Relaxed point defects in Cd2STe (Pmc21)

Each is one defect in a periodic cell, named by the atoms that it adds and removes. Nearby atoms may have rearranged, and its site needn't be the most stable one. Unless it was free, the lattice is the bulk crystal's, which may come from another functional.

One S vacancy (Cd24S11Te12, charge +2), relaxed in r2SCAN:
47
Lattice="4.394 8.8197 0 0 0 12.3805 8.788 -8.8197 0" pbc="T T T"
S 4.341 -2.065 0.013
S 4.457 6.738 -0.001
Te 4.397 2.11 0.059
Cd 4.348 -4.285 1.274
Cd 4.435 4.566 1.329
Cd 4.366 -0.086 1.738
Cd 4.429 8.702 1.71
Cd 8.779 -4.911 1.915
Cd 8.799 0.464 2.214
S 2.189 0.025 3.099
Te 6.6 4.38 3.084
Te 6.435 -4.444 3.185
S 6.532 0.057 3.163
S 11.061 0.08 3.174
Te 2.324 4.426 3.184
Cd 2.205 -2.057 4.525
Cd 6.582 -2.022 4.583
Cd 11.006 -1.996 4.607
Cd 2.237 2.021 4.733
Cd 6.539 2.089 4.782
Cd 10.991 2.053 4.872
S 8.832 -6.704 6.157
Te 4.377 -2.134 6.241
Te 8.786 -2.105 6.221
S 8.75 2.04 6.184
S 4.378 2.1 6.179
Te 4.427 6.709 6.247
Cd 8.806 -4.552 7.49
Cd 4.411 4.238 7.542
Cd 8.766 4.201 7.514
Cd 8.862 -8.633 7.83
Cd 4.336 0.156 7.826
Cd 8.771 0.108 7.884
Te 6.605 -4.437 9.243
S 6.538 0.023 9.205
S 11.027 0.042 9.184
Te 10.969 -4.417 9.271
S 2.201 -0.03 9.274
Te 6.602 4.455 9.294
Cd 11.645 -2.019 10.448
Cd 5.932 -2.049 10.453
Cd 2.279 2.028 10.709
Cd 10.958 2.033 10.732
Cd 6.512 2.061 10.685
Cd 2.206 -2.021 10.923
Te 8.808 -6.786 12.326
Te 8.736 2.04 12.363

One S vacancy (Cd24S11Te12, charge -2), relaxed in r2SCAN:
47
Lattice="4.394 8.8197 0 0 0 12.3805 8.788 -8.8197 0" pbc="T T T"
S 4.448 6.819 0.104
Te 4.364 1.936 0.243
Cd 8.82 -4.245 1.312
Cd 4.453 4.571 1.327
Cd 4.353 -4.267 1.35
Cd 8.772 -0.141 1.72
Cd 4.208 -0.453 1.986
Cd 0.221 0.388 2.311
Te 6.598 -4.443 3.091
S 6.634 0.002 3.111
S 10.891 0.056 3.141
Te 2.215 4.425 3.087
Te 6.601 4.393 3.154
Cd 2.63 -1.607 3.898
Cd 1.546 1.809 4.249
Cd 6.662 -2.052 4.584
Cd 11.132 -2.023 4.561
Cd 6.485 2.009 4.743
Cd 10.877 2.038 4.799
Te 4.733 6.762 5.966
S 4.282 2.066 6.087
Te 4.395 -2.132 6.199
S 8.7 2.072 6.237
S 8.628 -6.717 6.296
Te 8.897 -2.151 6.258
Cd 4.447 4.284 7.332
Cd 8.746 4.261 7.569
Cd 8.815 -4.586 7.655
Cd 0.018 0.017 7.834
Cd 4.378 0.162 7.809
Cd 8.776 0.106 7.929
Te 6.568 -4.39 9.316
S 11.01 -0.105 9.266
S 2.202 -0.031 9.274
S 6.56 -0.018 9.274
Te 2.315 4.439 9.279
Te 6.515 4.406 9.304
Cd 11.001 1.993 10.683
Cd 2.295 2.043 10.752
Cd 6.477 2.024 10.793
Cd 2.144 -2.034 10.95
Cd 6.594 -2.019 10.923
Cd 11.119 -2.054 11.008
S 4.402 -2.153 12.281
S 8.809 -2.07 12.333
Te 8.796 -6.74 12.375
Te 8.78 2.08 12.37

One S vacancy (Cd24S11Te12, charge -1, atomic moments summing to 0.5 μB), relaxed in r2SCAN:
47
Lattice="4.394 8.8197 0 0 0 12.3805 8.788 -8.8197 0" pbc="T T T"
Te 8.78 2.094 0.014
Te 8.801 -6.78 0.092
S 4.437 6.829 0.149
Te 4.391 1.979 0.2
Cd 4.361 -4.261 1.373
Cd 8.814 -4.259 1.36
Cd 4.436 4.557 1.379
Cd 8.828 -0.137 1.722
Cd 4.378 -0.389 1.906
Cd 0.227 0.014 2.119
Te 6.592 -4.436 3.115
S 6.666 0.054 3.131
Te 2.201 4.283 3.13
S 10.967 -0.013 3.159
Te 6.602 4.578 3.17
Cd 2.4 -1.377 3.91
Cd 1.788 1.652 4.338
Cd 11.06 -2.121 4.591
Cd 6.631 -2.031 4.585
Cd 6.499 2.12 4.734
Cd 10.908 2.021 4.778
Te 4.644 6.724 6.016
Te 4.291 -2.056 6.083
S 4.256 2.065 6.054
S 8.706 -6.774 6.211
S 8.714 2.109 6.208
Te 8.838 -2.145 6.278
Cd 4.397 4.253 7.382
Cd 8.726 4.335 7.511
Cd 8.834 -4.63 7.599
Cd 8.791 -8.805 7.848
Cd 4.381 0.153 7.805
Cd 8.782 0.146 7.912
Te 6.568 -4.401 9.269
S 11.001 -0.066 9.284
S 2.196 -0.024 9.282
S 6.559 -0.019 9.259
Te 2.277 4.437 9.315
Te 6.521 4.436 9.295
Cd 11.016 2.022 10.727
Cd 2.254 2.034 10.779
Cd 6.518 2.038 10.754
Cd 6.614 -2.037 10.897
Cd 2.154 -2.014 10.957
Cd 11.076 -2.022 11.007
S 4.414 -2.133 12.31
S 8.807 -2.091 12.365

One Te vacancy (Cd24S12Te11, charge +2), relaxed in r2SCAN:
47
Lattice="4.394 8.8197 0 0 0 12.3805 8.788 -8.8197 0" pbc="T T T"
Te 8.849 -6.719 0.037
S 4.396 -2.071 0.011
Te 4.327 2.107 0.041
Te 8.797 2.165 0.041
Cd 8.372 -4.208 0.977
Cd 4.811 4.622 0.966
Cd 4.401 -4.215 1.421
Cd 4.432 -0.133 1.721
Cd 8.742 -0.078 1.682
Cd 4.406 8.709 1.75
S 10.967 0.053 3.03
Te 6.667 -4.402 3.131
S 2.21 0.048 3.085
S 6.591 0.033 3.082
Te 6.521 4.351 3.111
Cd 2.246 -2.063 4.481
Cd 6.577 -1.995 4.544
Cd 6.614 1.979 4.748
Cd 10.967 2.05 4.705
Cd 10.987 -1.583 4.862
Cd 2.199 1.493 5.146
S 8.75 -6.819 6.21
Te 4.393 -2.155 6.226
Te 8.751 -2.191 6.247
S 4.422 2.026 6.211
S 8.8 2.041 6.163
Te 4.457 6.621 6.216
Cd 8.795 -4.659 7.591
Cd 4.399 4.172 7.598
Cd 8.791 4.188 7.555
Cd 4.442 0.065 7.933
Cd 8.782 0.106 7.903
Cd 8.753 -8.779 7.951
S 2.203 -0.025 9.238
Te 6.589 -4.375 9.297
Te 10.99 -4.355 9.288
S 6.606 0.004 9.29
S 10.964 -0.015 9.286
Te 6.601 4.447 9.304
Cd 2.202 2.062 10.637
Cd 6.584 2.064 10.75
Cd 10.999 2.058 10.731
Cd 2.255 -1.988 10.887
Cd 6.551 -1.995 10.888
Cd 10.982 -2.014 10.894
S 8.777 -2.002 12.32
S 4.409 6.837 12.322

One Te vacancy (Cd24S12Te11, charge -2), loosely relaxed in r2SCAN:
47
Lattice="4.394 8.8197 0 0 0 12.3805 8.788 -8.8197 0" pbc="T T T"
S 4.393 -2.023 0.057
Te 8.793 2.12 0.126
Te 4.338 2.266 0.115
Te 8.844 -6.585 0.158
Cd 4.401 -4.2 1.49
Cd 9.522 -4.086 1.531
Cd 3.661 4.785 1.502
Cd 8.91 -0.172 1.794
Cd 4.327 -0.027 1.76
Cd 4.377 8.731 1.786
Te 6.828 -4.5 2.997
Te 6.341 4.441 2.97
S 6.599 0.011 3.077
S 11.024 -0.338 3.229
S 2.179 0.195 3.167
Cd 10.997 -3.3 4.167
Cd 6.624 -2.119 4.497
Cd 2.141 -1.974 4.479
Cd 11.038 1.861 4.64
Cd 6.565 2.094 4.668
Cd 2.217 2.714 4.756
Te 8.938 -2.178 6.047
S 8.797 2.057 6.09
Te 4.234 6.64 6.052
S 8.706 -6.75 6.214
Te 4.378 -2.162 6.17
S 4.48 2.08 6.226
Cd 8.739 -4.557 7.523
Cd 8.807 4.182 7.517
Cd 4.452 4.284 7.539
Cd 8.738 -8.764 7.806
Cd 8.809 0.062 7.799
Cd 4.431 0.113 7.87
S 2.182 -0.055 9.225
Te 6.568 -4.35 9.327
Te 10.983 -4.395 9.274
S 6.626 -0.018 9.294
S 10.958 0.025 9.29
Te 6.634 4.448 9.326
Cd 2.18 1.995 10.734
Cd 6.575 2.053 10.798
Cd 11.028 2.085 10.815
Cd 10.977 -2.001 10.909
Cd 2.205 -2 10.971
Cd 6.595 -1.993 10.999
S 8.801 -2.058 12.374
S 4.38 6.824 12.353

One Cd vacancy (Cd23S12Te12, charge -2), relaxed in r2SCAN:
47
Lattice="4.394 8.8197 0 0 0 12.3805 8.788 -8.8197 0" pbc="T T T"
Te 8.788 -6.675 0.036
S 8.788 -2.062 0
Te 4.398 2.135 0.041
Te 8.789 2.127 0.037
Cd 4.383 -4.212 1.383
Cd 8.906 -4.195 1.433
Cd 4.296 4.633 1.416
Cd 4.32 -0.128 1.734
Cd 8.798 -0.112 1.738
Cd 4.457 8.688 1.712
S 2.186 -0.013 3.033
Te 6.601 -4.458 3.091
S 6.582 0.007 3.075
S 10.993 0.041 3.081
Te 6.578 4.34 3.1
Te 2.209 4.219 3.198
Cd 11.019 -2.125 4.411
Cd 6.587 -2.063 4.534
Cd 2.175 -2.02 4.47
Cd 6.567 1.995 4.792
Cd 11.006 2.013 4.806
S 8.672 -6.739 6.241
Te 4.371 -2.116 6.219
Te 8.819 -2.116 6.196
S 4.5 2.067 6.227
S 8.783 2.066 6.199
Te 4.384 6.708 6.215
Cd 8.756 -4.611 7.516
Cd 4.436 4.207 7.491
Cd 8.784 4.24 7.545
Cd 8.76 -8.65 7.863
Cd 8.79 0.108 7.898
Cd 4.423 0.178 7.871
Te 6.579 -4.353 9.318
Te 10.989 -4.381 9.253
S 2.195 -0.014 9.262
S 6.606 -0.038 9.305
S 10.962 -0.046 9.306
Te 6.595 4.472 9.319
Cd 2.204 2.061 10.717
Cd 6.584 2.062 10.721
Cd 10.998 2.05 10.72
Cd 10.977 -2.062 10.919
Cd 2.205 -1.984 10.928
Cd 6.599 -2.018 10.957
S 4.384 6.745 12.329
S 4.403 -2.071 12.359

One interstitial S atom (Cd24S13Te12, charge -2), relaxed in r2SCAN:
49
Lattice="4.394 8.8197 0 0 0 12.3805 8.788 -8.8197 0" pbc="T T T"
S 8.815 -1.954 0.079
Cd 4.369 -4.379 1.338
Cd 8.843 -4.172 1.27
Cd 4.427 4.501 1.283
Cd 0.323 -0.234 1.485
Cd 4.31 -0.197 1.587
Cd 8.837 0.145 2.11
S 11.427 -0.255 2.79
Te 6.661 -4.456 2.987
S 6.309 -0.043 3.014
Te 2.22 4.278 3.041
S 2.257 -0.034 3.095
Te 6.564 4.292 3.094
Cd 6.592 -2.061 4.427
Cd 11.099 -2.101 4.428
Cd 11.343 1.842 4.356
Cd 2.256 -2.132 4.497
S 9.011 1.1 4.456
Cd 2.195 1.983 4.73
Cd 6.679 1.953 4.872
S 8.795 -6.808 6.139
Te 8.834 -2.173 6.093
Te 4.44 -2.201 6.223
S 4.277 2.016 6.189
Te 4.448 6.607 6.214
S 7.609 2.147 7.327
Cd 8.731 -4.591 7.438
Cd 4.445 4.138 7.583
Cd 8.747 0.028 7.834
Cd 8.701 4.312 7.78
Cd 8.783 -8.767 7.856
Cd 4.433 0.072 7.89
Te 10.929 -4.323 9.2
S 10.974 -0.081 9.21
S 2.183 0.023 9.23
Te 6.634 -4.437 9.33
S 6.499 -0.308 9.377
Te 6.45 4.581 9.505
Cd 6.65 1.952 10.496
Cd 2.222 2.136 10.631
Cd 11 1.964 10.703
Cd 10.9 -2.019 10.933
Cd 2.176 -1.9 10.936
Cd 6.61 -2.144 11.098
Te 8.765 1.998 12.348
Te 4.437 2.054 12.282
S 4.364 6.644 12.257
Te 8.841 -6.695 12.352
S 4.328 -2.201 12.364

One interstitial S atom (Cd24S13Te12, charge -1, atomic moments summing to 0.7 μB), relaxed in r2SCAN:
49
Lattice="4.394 8.8197 0 0 0 12.3805 8.788 -8.8197 0" pbc="T T T"
Te 8.788 2.007 0.034
S 8.818 -1.95 0.056
Cd 8.85 -4.166 1.248
Cd 4.394 -4.331 1.318
Cd 4.406 4.525 1.304
Cd 4.618 8.593 1.483
Cd 4.294 -0.226 1.599
Cd 8.812 0.138 2.138
S 11.308 -0.206 2.837
Te 6.667 -4.432 2.981
S 6.354 -0.072 3.009
S 2.208 -0.046 3.07
Te 2.206 4.311 3.053
Te 6.584 4.328 3.064
Cd 6.965 -6.894 4.394
Cd 2.213 -2.116 4.506
Cd 6.617 -2.084 4.477
Cd 11.042 -2.093 4.465
S 9.037 1.131 4.656
Cd 2.193 1.98 4.694
Cd 6.524 1.963 4.692
S 8.827 -6.81 6.151
Te 4.42 -2.157 6.196
Te 8.816 -2.179 6.167
S 4.293 2.011 6.159
Te 4.418 6.618 6.21
S 7.902 2.184 6.968
Cd 8.771 -4.617 7.479
Cd 4.421 4.147 7.537
Cd 8.783 4.378 7.755
Cd 8.776 -8.769 7.862
Cd 8.725 0.011 7.931
Cd 4.408 0.084 7.885
Te 10.967 -4.366 9.229
S 2.181 -0.052 9.23
S 10.972 -0.082 9.232
Te 6.657 -4.435 9.349
S 6.506 -0.207 9.36
Te 6.499 4.41 9.42
Cd 2.21 2.061 10.623
Cd 6.606 1.922 10.698
Cd 10.994 1.957 10.721
Cd 2.188 -2.032 10.883
Cd 10.908 -2.044 10.928
Cd 6.642 -2.11 11.054
S 4.389 6.64 12.246
S 4.35 -2.183 12.32
Te 8.833 -6.696 12.354
Te 4.378 2.055 12.355

One interstitial Te atom (Cd24S12Te13, charge -2), loosely relaxed in r2SCAN:
49
Lattice="4.394 8.8197 0 0 0 12.3805 8.788 -8.8197 0" pbc="T T T"
S 4.496 6.945 0.269
Cd 8.851 -4.303 1.206
Cd 4.334 4.568 1.189
Cd 4.341 -4.261 1.272
Cd 8.45 -0.259 1.499
Cd 4.501 -0.096 1.452
Cd 8.818 -8.631 2.112
S 10.538 -0.111 2.798
Te 6.569 -4.387 2.915
S 2.54 -0.055 2.968
Te 6.526 4.329 2.996
Te 2.221 4.38 3.025
S 6.491 0.025 3.062
Cd 10.445 2.013 4.331
Cd 2.137 -2.06 4.41
Cd 10.973 -1.994 4.4
Cd 6.551 -2.078 4.457
Cd 2.46 2.03 4.702
Cd 6.522 2.038 4.685
Te 8.624 -7.574 4.79
Te 4.351 -2.176 6.123
Te 8.772 -2.153 6.147
S 8.657 2.061 6.144
S 4.496 2.011 6.245
Te 4.351 6.5 6.17
Cd 8.748 4.229 7.493
Cd 4.278 4.163 7.649
S 1.202 2.238 7.732
Cd 0.055 0.009 7.817
Cd 8.816 0.073 7.846
Cd 9.026 -4.316 7.885
Cd 4.341 -0.004 7.911
Te 6.563 -4.388 9.211
S 6.6 -0.063 9.189
S 10.984 0.075 9.217
Te 6.6 4.407 9.264
S 2.29 -0.407 9.351
Te 11.207 -3.949 9.674
Cd 1.979 2.033 10.22
Cd 6.497 2.015 10.633
Cd 10.963 2.104 10.722
Cd 6.58 -2.069 10.795
Cd 2.164 -2.166 11.101
Cd 11.169 -1.643 11.161
S 8.746 -2.142 12.211
Te 4.206 2.127 12.163
Te 8.831 -6.786 12.316
S 4.468 -2.141 12.281
Te 8.692 2.085 12.326

One interstitial Te atom (Cd24S12Te13, charge -1, atomic moments summing to 0.6 μB), loosely relaxed in r2SCAN:
49
Lattice="4.394 8.8197 0 0 0 12.3805 8.788 -8.8197 0" pbc="T T T"
S 4.475 6.863 0.136
Cd 8.826 -4.291 1.217
Cd 4.378 4.553 1.203
Cd 4.324 -4.252 1.263
Cd 4.481 -0.114 1.504
Cd 8.624 -0.196 1.559
Cd 8.799 -8.781 1.913
Te 6.562 -4.37 2.904
S 2.395 -0.083 2.922
S 10.758 -0.056 2.884
S 6.546 0.034 3.022
Te 6.538 4.342 3.017
Te 2.218 4.444 2.994
Cd 6.567 -2.051 4.434
Cd 10.532 2.111 4.41
Cd 2.127 -2.066 4.454
Cd 11.036 -1.997 4.478
Cd 2.483 2.046 4.478
Cd 6.543 2.029 4.672
Te 8.656 -7.501 5.12
Te 4.37 -2.167 6.107
Te 8.781 -2.106 6.122
S 4.444 1.972 6.149
S 8.664 2.077 6.145
Te 4.38 6.498 6.239
Cd 8.741 4.244 7.5
S 9.809 -6.563 7.603
Cd 4.314 4.083 7.567
Cd 8.914 -4.27 7.847
Cd 8.782 0.097 7.84
Cd 4.356 0.006 7.864
Cd 4.398 8.76 7.995
S 6.581 -0.049 9.191
Te 6.524 -4.366 9.262
S 2.296 -0.302 9.345
S 10.93 -0.007 9.269
Te 6.575 4.398 9.251
Te 2.387 4.738 9.554
Cd 2.036 2.038 10.328
Cd 6.508 2.016 10.652
Cd 10.953 2.076 10.698
Cd 6.574 -2.028 10.833
Cd 2.196 -2.151 11.029
Cd 11.087 -1.803 11.132
Te 4.242 2.112 12.219
Te 8.807 -6.761 12.314
S 4.445 -2.122 12.292
S 8.743 -2.113 12.265
Te 8.705 2.095 12.335

S in place of one Cd atom (Cd23S13Te12, charge +2), relaxed in r2SCAN:
48
Lattice="4.394 8.8197 0 0 0 12.3805 8.788 -8.8197 0" pbc="T T T"
Te 4.407 2.124 0.037
Te 8.798 2.159 0.022
Te 8.812 -6.678 0.242
Cd 4.328 -4.179 1.241
Cd 4.439 4.639 1.206
S 8.755 -4.593 1.566
Cd 4.392 -0.119 1.725
Cd 8.746 -0.106 1.66
Cd 4.377 8.561 1.866
Te 6.692 -4.539 3.073
Te 10.895 -4.53 3.051
S 2.2 0.006 3.1
S 6.584 0.033 3.07
S 10.934 0.007 3.078
Te 6.565 4.372 3.08
Cd 2.223 -2.073 4.539
Cd 10.891 -2.051 4.516
Cd 6.683 -1.985 4.538
Cd 6.578 2.007 4.736
Cd 2.18 1.896 4.827
Cd 10.978 1.87 4.838
Te 4.353 6.631 6.139
S 8.775 -6.782 6.192
Te 4.443 -2.177 6.173
S 4.379 2.066 6.168
S 8.774 2.067 6.174
Te 8.797 -2.129 6.289
Cd 8.776 -4.633 7.566
Cd 4.373 4.208 7.571
Cd 8.79 4.204 7.578
Cd 8.769 -8.765 7.871
Cd 4.385 0.098 7.868
Cd 8.803 0.16 7.947
S 6.567 0.031 9.24
Te 6.601 -4.293 9.296
Te 10.96 -4.297 9.298
S 2.161 0.024 9.275
S 11.025 0.069 9.312
Te 6.574 4.496 9.281
Cd 2.313 2.141 10.642
Cd 6.602 2.099 10.683
Cd 10.969 2.175 10.703
Cd 2.226 -1.976 10.908
Cd 6.639 -1.922 10.933
Cd 10.925 -1.935 10.944
S 4.404 -2.009 12.349
S 8.783 -1.95 12.319
S 4.386 6.841 12.34

S in place of one Cd atom (Cd23S13Te12, charge +1, atomic moments summing to 0.6 μB), relaxed in r2SCAN:
48
Lattice="4.394 8.8197 0 0 0 12.3805 8.788 -8.8197 0" pbc="T T T"
Te 4.413 2.118 0.018
Te 8.792 2.184 0.035
Te 8.814 -6.743 0.173
Cd 4.449 4.622 1.218
Cd 4.333 -4.151 1.252
Cd 8.766 -0.122 1.632
S 8.776 -4.816 1.74
Cd 4.394 -0.11 1.722
Cd 4.378 8.567 1.822
Te 6.548 -4.521 3.112
S 2.198 0.011 3.096
S 6.592 0.035 3.064
S 10.944 0.012 3.076
Te 2.225 4.282 3.076
Te 6.571 4.378 3.085
Cd 2.213 -2.06 4.54
Cd 10.912 -2.054 4.508
Cd 6.654 -2.007 4.517
Cd 6.585 2.009 4.732
Cd 2.207 1.939 4.805
Cd 10.957 1.928 4.802
S 8.778 -6.765 6.162
Te 4.429 -2.154 6.187
S 4.398 2.061 6.184
S 8.763 2.063 6.189
Te 4.358 6.66 6.161
Te 8.788 -2.126 6.254
Cd 8.776 -4.622 7.553
Cd 4.375 4.218 7.562
Cd 8.793 4.215 7.571
Cd 8.774 -8.728 7.862
Cd 4.381 0.102 7.886
Cd 8.803 0.144 7.937
S 6.573 0.026 9.24
Te 6.602 -4.285 9.29
Te 10.963 -4.291 9.29
S 2.158 0.039 9.28
S 11.024 0.078 9.297
Te 6.575 4.495 9.281
Cd 6.618 2.093 10.683
Cd 2.273 2.155 10.667
Cd 10.96 2.181 10.708
Cd 2.211 -1.972 10.908
Cd 6.675 -1.915 10.951
Cd 10.892 -1.918 10.95
S 4.401 -1.994 12.333
S 8.786 -1.977 12.328
S 4.381 6.804 12.325

Te in place of one Cd atom (Cd23S12Te13, charge +2), loosely relaxed in r2SCAN:
48
Lattice="4.394 8.8197 0 0 0 12.3805 8.788 -8.8197 0" pbc="T T T"
Te 4.398 2.117 0.039
Te 8.794 2.151 0.019
Te 8.816 -6.831 0.065
Cd 4.478 4.607 1.249
Te 8.764 -4.269 1.333
Cd 4.296 -4.199 1.279
Cd 4.399 -0.113 1.718
Cd 8.763 -0.019 1.746
Cd 4.396 8.571 1.845
Te 6.536 -4.485 3.144
S 2.205 0.019 3.095
S 6.58 0.029 3.087
S 10.965 0.029 3.091
Te 2.216 4.352 3.105
Te 6.57 4.366 3.118
Cd 2.21 -2.056 4.536
Cd 6.614 -1.984 4.573
Cd 10.944 -1.999 4.576
Cd 2.185 1.902 4.827
Cd 6.58 2.007 4.755
Cd 10.982 1.906 4.85
S 8.784 -6.766 6.193
Te 4.399 -2.164 6.211
S 4.383 2.062 6.177
S 8.773 2.06 6.187
Te 4.386 6.655 6.196
Te 8.781 -2.133 6.258
Cd 8.786 -4.609 7.559
Cd 4.396 4.207 7.568
Cd 8.777 4.207 7.577
Cd 8.784 -8.739 7.884
Cd 4.381 0.097 7.879
Cd 8.782 0.131 7.925
Te 6.598 -4.34 9.296
Te 10.972 -4.343 9.296
S 2.177 -0.012 9.265
S 6.568 0.008 9.254
S 10.999 0.023 9.273
Te 6.581 4.463 9.3
Cd 2.285 2.082 10.654
Cd 6.59 2.07 10.703
Cd 10.956 2.105 10.686
Cd 2.22 -2.002 10.903
Cd 6.538 -1.97 10.878
Cd 11.041 -1.975 10.877
S 8.8 -1.891 12.298
S 4.393 -2.034 12.365
S 4.404 6.795 12.356

Cd in place of one S atom (Cd25S11Te12, charge +2), relaxed in r2SCAN:
48
Lattice="4.394 8.8197 0 0 0 12.3805 8.788 -8.8197 0" pbc="T T T"
Te 4.405 2.124 0.049
Te 8.755 2.143 -0.001
Cd 4.355 -4.164 1.344
Cd 4.426 4.583 1.324
Cd 4.36 -0.072 1.733
Cd 4.427 8.676 1.705
Cd 8.792 -4.878 1.872
Cd 8.799 0.379 2.139
S 2.185 0.026 3.093
S 6.543 0.054 3.138
S 11.048 0.067 3.148
Te 6.592 4.383 3.092
Te 6.462 -4.444 3.19
Te 2.316 4.413 3.183
Cd 2.19 -2.049 4.529
Cd 6.596 -2.016 4.577
Cd 10.989 -2.003 4.593
Cd 2.236 2.013 4.741
Cd 6.55 2.075 4.772
Cd 10.984 2.034 4.853
S 8.822 -6.719 6.15
Te 4.377 -2.115 6.223
Te 8.787 -2.109 6.23
S 4.387 2.099 6.177
S 8.754 2.057 6.173
Te 4.409 6.719 6.244
Cd 8.809 -4.573 7.497
Cd 4.418 4.246 7.533
Cd 8.758 4.226 7.498
Cd 8.856 -8.643 7.843
Cd 4.333 0.154 7.836
Cd 8.774 0.129 7.864
Te 6.589 -4.418 9.225
S 6.552 0.024 9.215
S 11.007 0.034 9.205
S 2.199 -0.02 9.271
Te 2.197 4.401 9.258
Te 6.604 4.465 9.281
Cd 6.163 -2.063 10.617
Cd 11.404 -2.05 10.618
Cd 2.278 2.039 10.705
Cd 6.515 2.086 10.672
Cd 10.98 2.069 10.706
Cd 2.198 -2.016 10.897
Cd 8.78 -1.041 11.648
Te 8.807 -6.799 12.33
S 4.345 -2.023 12.369
S 4.445 6.739 12.359

Cd in place of one S atom (Cd25S11Te12, charge -2), relaxed in r2SCAN:
48
Lattice="4.394 8.8197 0 0 0 12.3805 8.788 -8.8197 0" pbc="T T T"
Te 4.408 2.094 0.015
S 4.561 6.824 0.034
S 4.171 -2.222 0.09
Te 8.843 1.746 0.104
Te 8.788 -6.286 0.162
Cd 8.844 4.331 1.315
Cd 4.457 4.619 1.314
Cd 8.746 -8.724 1.595
Cd 8.884 -3.399 1.565
Cd 4.315 -0.18 1.678
Cd 8.664 -0.598 2.05
Te 6.631 -4.469 3.089
S 2.128 0.028 3.055
S 11.023 0.053 3.118
Te 6.638 4.323 3.083
Te 2.287 4.397 3.089
S 6.4 0.004 3.195
Cd 2.207 -2.068 4.459
Cd 11.09 -2.039 4.539
Cd 6.484 -2.122 4.581
Cd 2.176 2.06 4.648
Cd 10.98 2.045 4.733
Cd 6.569 2.009 4.762
S 8.811 -6.649 6.104
S 8.769 2.037 6.145
S 4.342 2.092 6.075
Te 8.799 -2.094 6.161
Te 4.31 -2.152 6.284
Te 4.469 6.716 6.254
Cd 4.453 4.19 7.503
Cd 8.767 -4.53 7.57
Cd 8.817 4.152 7.562
Cd 8.861 -8.565 7.813
Cd 4.299 0.224 7.819
Cd 8.837 0.118 7.922
S 6.489 0.093 9.052
S 11.116 0.12 9.136
Te 2.267 4.394 9.192
Te 6.555 -4.323 9.308
S 2.182 0.033 9.298
Te 6.609 4.378 9.317
Cd 6.668 1.952 10.748
Cd 11.073 2.084 10.747
Cd 2.112 2.11 10.786
Cd 2.191 -2.034 10.854
Cd 11.206 -2.012 10.903
Cd 6.274 -1.798 10.993
Cd 8.774 -1.538 11.756

Cd in place of one S atom (Cd25S11Te12, charge -4), relaxed in r2SCAN:
48
Lattice="4.394 8.8197 0 0 0 12.3805 8.788 -8.8197 0" pbc="T T T"
Te 4.527 2.01 0.033
Te 8.848 -6.865 0.211
Cd 8.825 -4.237 1.283
Cd 4.494 4.561 1.274
Cd 4.334 -4.215 1.36
Cd 8.753 -0.101 1.704
Cd 4.253 -0.387 1.931
Cd 4.398 8.057 2.137
Cd 2.076 1.301 2.534
Te 2.249 4.45 2.999
Te 6.608 -4.386 3.068
S 6.638 0.064 3.079
S 10.794 0.115 3.166
Te 6.602 4.537 3.176
Cd 2.212 -1.275 3.784
Cd 6.552 -1.982 4.548
Cd 11.09 -2.018 4.51
Cd 6.591 2.112 4.672
Cd 10.911 2.092 4.768
Cd 2.195 1.266 5.3
Te 4.217 -2.04 6.037
Te 4.557 6.738 6.128
Te 8.819 -2.153 6.192
S 8.744 2.117 6.204
S 4.584 2.154 6.337
S 8.531 -6.712 6.37
Cd 4.438 -4.446 7.427
Cd 4.395 4.364 7.536
Cd 8.711 -4.556 7.617
Cd 8.798 0.128 7.839
Cd 13.101 0.048 7.905
Cd 4.451 0.087 7.855
S 2.196 0.025 9.248
Te 6.643 4.504 9.245
Te 6.527 -4.381 9.344
Te 10.953 -4.438 9.295
S 6.635 -0.03 9.252
S 10.927 -0.035 9.308
Cd 6.636 2.106 10.641
Cd 6.758 -6.778 10.768
Cd 2.238 2.029 10.825
Cd 10.955 -2.08 10.887
Cd 2.222 -1.988 10.877
Cd 6.604 -2.008 10.908
S 4.372 6.659 12.169
S 4.427 -2.119 12.259
S 8.773 -2.045 12.337
Te 8.837 2.139 12.361

Cd in place of one S atom (Cd25S11Te12, charge -1, atomic moments summing to 0.5 μB), relaxed in r2SCAN:
48
Lattice="4.394 8.8197 0 0 0 12.3805 8.788 -8.8197 0" pbc="T T T"
S 4.307 -2.185 0.005
Te 4.396 2.115 0.015
Te 8.812 1.727 0.142
Te 8.769 -6.272 0.198
Cd 8.814 4.372 1.285
Cd 4.406 4.642 1.298
Cd 8.783 -8.716 1.612
Cd 8.782 -3.423 1.696
Cd 4.363 -0.157 1.664
Cd 8.775 -0.585 2.095
S 2.174 0.018 3.042
Te 6.606 4.351 3.045
Te 6.542 -4.47 3.134
Te 2.261 4.396 3.094
S 6.459 0.001 3.164
S 11.081 0.051 3.16
Cd 2.206 -2.067 4.465
Cd 6.471 -2.091 4.593
Cd 11.101 -2.055 4.565
Cd 2.204 2.045 4.647
Cd 6.563 2.026 4.72
Cd 10.994 2.039 4.774
S 8.841 -6.666 6.115
S 8.749 2.036 6.137
S 4.363 2.104 6.101
Te 8.793 -2.095 6.163
Te 4.303 -2.122 6.299
Te 4.477 6.706 6.275
Cd 8.789 -4.533 7.545
Cd 4.446 4.199 7.538
Cd 8.747 4.167 7.521
Cd 8.889 -8.58 7.817
Cd 4.287 0.234 7.848
Cd 8.808 0.117 7.9
S 6.493 0.082 9.095
S 11.101 0.146 9.126
Te 6.536 -4.448 9.242
Te 2.242 4.418 9.233
S 2.178 0.052 9.332
Te 6.602 4.397 9.346
Cd 6.318 -1.978 10.715
Cd 11.249 -1.935 10.712
Cd 6.659 1.978 10.765
Cd 11.051 2.043 10.83
Cd 2.084 2.118 10.826
Cd 2.209 -2.016 10.899
Cd 8.777 -1.614 11.799
S 4.485 6.85 12.368
